Relaxed structures: amorphous Sn77Ga23 oxide

A learned potential made each cell by melting and quenching, and DFT then relaxed it at 0 K.

A cell of the glass, with its volume free (Ga8O66Sn27), relaxed in r2SCAN+rVV10:
101
Lattice="10.768 0 0 0 10.768 0 0 0 10.768" pbc="T T T"
Ga 1.021 1.798 0.049
O 0.808 10.727 0.132
O 10.33 2.999 0.345
O 7.498 3.958 0.624
O 6.792 10.584 0.633
O 4.951 2.192 0.779
Sn 2.055 9.388 0.988
O 2.056 5.005 1.076
O 9.608 5.398 1.063
Sn 3.627 3.774 1.232
Sn 4.921 0.191 1.326
O 9.424 9.679 1.315
O 4.874 5.412 1.451
Sn 7.532 8.779 1.494
O 7.075 6.627 1.596
O 2.912 7.709 1.744
O 1.502 2.472 1.762
Sn 0.388 4.297 1.819
O 2.98 0.087 2.095
O 5.576 8.834 2.119
Sn 8.033 4.759 2.414
Sn 4.718 7.074 2.652
O 0.857 9.05 2.816
O 3.785 2.845 3.024
O 9.71 3.713 3.168
O 0.365 6.007 3.154
O 8.431 8.52 3.29
Sn 9.897 10.133 3.265
O 5.281 0.61 3.39
O 8.345 0.617 3.35
Sn 2.26 1.544 3.361
Sn 1.822 7.353 3.404
O 3.27 5.842 3.522
O 6.591 3.843 3.62
O 0.333 1.009 3.783
Ga 5.328 2.447 4.076
O 8.182 5.856 4.106
O 1.529 3.401 4.299
O 5.837 6.727 4.315
O 3.668 8.471 4.251
Ga 9.958 5.949 4.549
Ga 4.673 10.123 4.736
Sn 10.421 2.756 4.829
Sn 7.528 7.787 4.927
O 3.09 0.73 5.022
Ga 6.03 5.016 5.051
O 6.535 9.595 5.1
Sn 7.749 0.454 5.228
O 4.538 3.855 5.216
Sn 2.79 4.784 5.189
O 1.692 6.69 5.347
O 9.505 10.057 5.384
O 9.582 7.454 5.535
O 8.629 2.368 5.572
O 6.157 1.711 5.684
O 10.088 4.642 5.832
O 1.49 9.255 5.909
Sn 3.113 7.948 6.237
O 0.424 1.721 6.415
O 4.036 6.135 6.45
Sn 1.907 0.341 6.64
O 4.254 9.592 6.554
O 7.053 7.189 6.728
Sn 10.435 8.794 6.738
O 1.719 4.398 6.871
O 6.436 4.61 6.882
Sn 7.298 2.812 7.111
Ga 0.175 5.41 7.251
O 8.032 0.701 7.373
O 0.576 7.159 7.697
Sn 9.95 1.343 8.045
O 3.907 3.309 7.979
O 0.261 10.358 7.957
Sn 4.702 5.247 8.129
O 2.934 0.521 8.242
O 9.025 3.178 8.256
O 3.008 8.197 8.299
O 9.173 8.663 8.292
Sn 7.407 7.656 8.594
O 6.281 9.396 8.627
Sn 4.205 9.804 8.688
Sn 2.025 3.737 8.755
O 6.633 2.348 8.937
O 0.805 2.116 8.955
O 0.214 4.911 9.063
O 2.835 5.612 9.113
O 5.611 6.775 9.235
Ga 1.745 7.102 9.181
Sn 7.077 0.36 9.387
O 7.956 5.725 9.362
Ga 4.763 2.448 9.547
O 5.068 0.618 9.567
O 9.078 0.469 9.737
O 5.086 4.309 9.916
Sn 9.232 4.305 10.052
Sn 9.984 9.43 10.138
O 2.799 2.753 10.347
O 0.873 8.17 10.446
O 8.139 8.317 10.418
O 3.787 9.614 10.729
Sn 6.369 5.563 10.767
